Relaxed surfaces of CuP15 (P-1)

Miller indices refer to the conventional cell with roughly a = 9.7 Å, b = 7.2 Å, c = 10.3 Å, alpha = 80.4°, beta = 88.1°, gamma = 90.0°. A slab's termination, or an adsorbate's site, needn't be the most stable one. Unless it was free, the lattice is the bulk crystal's, which may come from another functional.

A (001) slab (4 Cu and 60 P atoms), relaxed in r2SCAN:
64
Lattice="7.2097 0 0 -0.0137 9.6952 0 0 0 31.3283" pbc="T T F"
P 7.144 2.106 7.096
P 2.276 2.123 7.181
P 7.175 5.366 7.401
P 7.176 8.544 7.353
P 2.229 5.37 7.518
P 2.222 8.53 7.46
P 6.632 0.571 8.597
P 6.577 3.621 8.569
P 2.718 0.582 8.694
P 2.704 3.617 8.725
P 6.591 6.976 8.789
P 2.637 6.975 8.973
Cu 4.697 0.553 9.878
P 1.019 0.924 10.101
P 0.973 3.289 10.102
P 0.933 6.93 10.304
P 4.746 2.459 11.211
P 4.715 6.086 11.403
P 4.664 8.459 11.398
Cu 0.975 8.84 11.625
P 3.037 2.411 12.534
P 6.295 2.413 12.734
P 2.972 5.762 12.763
P 2.96 8.802 12.791
P 6.254 8.813 12.911
P 6.311 5.76 12.951
P 3.458 0.845 14.033
P 3.448 4.02 13.983
P 5.707 4.02 14.125
P 5.709 0.837 14.16
P 3.403 7.26 14.305
P 5.734 7.28 14.418
P 1.462 2.416 16.91
P 3.793 2.435 17.024
P 1.489 5.675 17.203
P 1.487 8.858 17.168
P 3.748 5.676 17.345
P 3.738 8.85 17.296
P 0.942 0.882 18.418
P 0.885 3.935 18.377
P 4.236 0.893 18.537
P 4.224 3.933 18.566
P 0.901 7.283 18.595
P 4.159 7.285 18.794
Cu 6.221 0.856 19.703
P 2.532 1.236 19.931
P 2.481 3.61 19.926
P 2.45 7.236 20.117
P 6.264 2.765 21.024
P 6.223 6.406 21.226
P 6.177 8.771 21.227
Cu 2.499 9.142 21.45
P 4.559 2.721 22.355
P 0.605 2.719 22.539
P 4.492 6.078 22.603
P 4.479 9.113 22.634
P 0.564 9.124 22.731
P 0.619 6.074 22.759
P 4.967 4.325 23.81
P 4.974 1.166 23.868
P 0.021 4.329 23.928
P 0.02 1.152 23.975
P 4.92 7.573 24.147
P 0.052 7.589 24.233

A (01-1) slab (4 Cu and 60 P atoms), relaxed in r2SCAN:
64
Lattice="9.6952 0 0 0.3089 13.0664 0 0 0 23.531" pbc="T T F"
P 7.585 9.592 7.125
P 1.181 9.434 7.345
P 4.338 9.389 7.382
Cu 9.166 5.937 7.531
P 7.309 2.674 7.748
P 7.202 4.851 7.798
P 6.085 8.165 7.839
P 9.135 8.186 7.819
P 3.897 2.459 7.937
P 0.911 2.47 8
P 3.574 4.676 7.962
P 2.734 8.025 8.036
P 1.249 4.666 8.077
P 7.605 11.227 8.807
P 1.157 11.013 8.961
P 4.333 10.984 8.989
P 5.686 2.086 9.13
P 8.846 2.068 9.225
P 2.43 1.834 9.452
P 7.253 5.097 9.951
P 6.408 8.301 10.046
P 8.776 8.265 10.019
P 3.927 4.96 10.158
P 2.769 8.164 10.195
P 6.082 10.519 10.212
P 9.129 10.452 10.206
P 0.895 4.918 10.275
P 2.726 10.33 10.352
P 5.663 3.748 10.666
P 8.81 3.734 10.738
P 2.468 3.558 11.003
Cu 0.864 7.106 11.008
P 7.217 1.197 12.528
Cu 9.13 10.716 12.523
P 0.875 1.022 12.793
P 4.022 1.007 12.865
P 7.268 7.492 13.179
P 3.912 7.303 13.319
P 0.865 7.37 13.325
P 7.225 9.658 13.336
P 9.098 12.904 13.256
P 6.067 12.862 13.373
P 3.586 9.521 13.485
P 1.218 9.557 13.512
P 2.741 12.725 13.58
P 7.255 2.922 14.079
P 0.839 2.688 14.306
P 3.999 2.669 14.401
P 5.66 6.838 14.542
P 8.837 6.809 14.57
P 2.389 6.595 14.724
P 8.437 0.089 15.454
P 8.774 2.286 15.531
P 7.26 9.797 15.495
P 6.111 0.079 15.569
P 5.788 2.297 15.594
P 0.859 9.636 15.712
P 3.909 9.657 15.692
P 2.792 12.971 15.733
P 2.376 2.081 15.783
Cu 0.828 11.885 16
P 5.656 8.433 16.149
P 8.813 8.388 16.186
P 2.409 8.23 16.406

A (011) slab (4 Cu and 60 P atoms), relaxed in r2SCAN with the first 32 atoms held:
64
Lattice="9.6952 0 0 0.3292 11.4059 0 0 0 24.4245" pbc="T T F"
P 2.453 2.94 9.959
P 2.734 9.363 10.022
P 9.136 9.516 10.049
P 5.691 3.236 10.084
P 8.86 3.196 10.057
P 6.077 9.531 10.133
P 3.633 6.116 10.234
P 1.154 10.891 10.189
P 4.343 10.864 10.177
P 1.25 6.088 10.295
P 7.247 6.296 10.291
P 7.604 11.086 10.342
Cu 9.152 7.406 11.033
P 0.909 4.031 11.091
P 3.948 4.078 11.092
P 7.296 4.31 11.147
P 2.729 7.096 13.278
P 6.076 7.328 13.332
P 9.115 7.375 13.333
Cu 0.873 4 13.392
P 2.42 0.32 14.082
P 2.778 5.11 14.133
P 8.775 5.318 14.129
P 5.682 0.542 14.247
P 8.87 0.515 14.236
P 6.392 5.29 14.19
P 3.948 1.875 14.292
P 4.334 8.17 14.34
P 0.889 1.89 14.375
P 7.291 2.043 14.402
P 1.164 8.21 14.368
P 7.571 8.466 14.465
P 2.72 10.805 7.046
P 6.091 11.051 7.13
P 9.102 11.131 7.11
Cu 0.854 7.734 7.683
P 2.438 3.978 7.876
P 2.825 8.817 7.905
P 8.76 9.084 7.904
P 5.689 4.213 8.044
P 8.867 4.166 8.029
P 6.4 9.005 7.951
P 4.001 0.443 8.138
P 3.955 5.542 8.086
P 0.826 0.483 8.173
P 0.889 5.524 8.176
P 7.301 5.71 8.197
P 7.252 0.76 8.303
P 2.772 10.646 16.122
P 2.723 5.696 16.228
P 9.135 5.882 16.248
P 6.069 5.864 16.339
P 9.198 10.923 16.251
P 6.023 10.963 16.287
P 1.157 7.24 16.395
P 4.336 7.193 16.38
P 1.265 2.322 16.521
P 3.624 2.401 16.474
P 7.2 2.589 16.519
P 7.587 7.428 16.548
Cu 9.171 3.671 16.741
P 0.923 0.275 17.314
P 3.934 0.355 17.295
P 7.304 0.601 17.378

A (010) slab (4 Cu and 60 P atoms), relaxed in r2SCAN:
64
Lattice="9.6952 0 0 0.319 9.9213 0 0 0 27.5537" pbc="T T F"
P 7.298 1.938 7.012
P 0.903 1.639 7.114
P 3.89 1.659 7.062
P 8.838 0.635 7.925
P 5.678 0.695 7.86
P 2.419 0.312 7.985
P 7.187 3.744 8.226
P 3.568 3.506 8.291
P 1.243 3.438 8.373
Cu 9.155 4.792 8.598
P 8.798 1.214 10.1
P 5.659 1.258 10.054
P 6.068 6.455 10.096
P 9.118 6.497 10.083
P 2.454 0.91 10.225
P 7.242 2.788 10.171
P 2.722 6.262 10.173
P 3.916 2.544 10.287
P 7.561 8.047 10.273
P 0.887 2.453 10.353
P 4.338 7.748 10.375
P 1.156 7.809 10.368
P 6.39 5.384 12.03
P 8.769 5.371 11.974
P 2.762 5.214 12.063
Cu 0.865 3.873 12.167
P 4.33 8.232 12.583
P 1.139 8.27 12.574
P 7.589 8.519 12.562
P 9.12 7.109 13.313
P 2.717 6.95 13.37
P 6.068 7.163 13.364
P 0.895 2.813 14.241
P 3.946 2.758 14.19
P 7.298 2.971 14.183
P 2.426 1.403 14.992
P 5.684 1.689 14.971
P 8.875 1.651 14.98
Cu 9.149 6.048 15.387
P 3.624 4.538 15.523
P 7.252 4.708 15.49
P 1.245 4.55 15.579
P 8.858 2.112 17.186
P 5.676 2.173 17.179
P 9.127 7.468 17.201
P 2.453 1.874 17.28
P 6.098 7.378 17.267
P 7.561 9.012 17.329
P 7.292 3.659 17.38
P 2.772 7.133 17.382
P 0.896 3.425 17.471
P 3.946 3.467 17.458
P 1.217 8.707 17.454
P 4.355 8.663 17.5
Cu 0.86 5.13 18.956
P 8.772 6.483 19.18
P 2.827 6.177 19.328
P 6.446 6.416 19.263
P 1.176 9.287 19.628
P 7.596 9.609 19.568
P 4.336 9.226 19.693
P 9.112 8.283 20.439
P 2.716 7.983 20.541
P 6.124 8.262 20.491
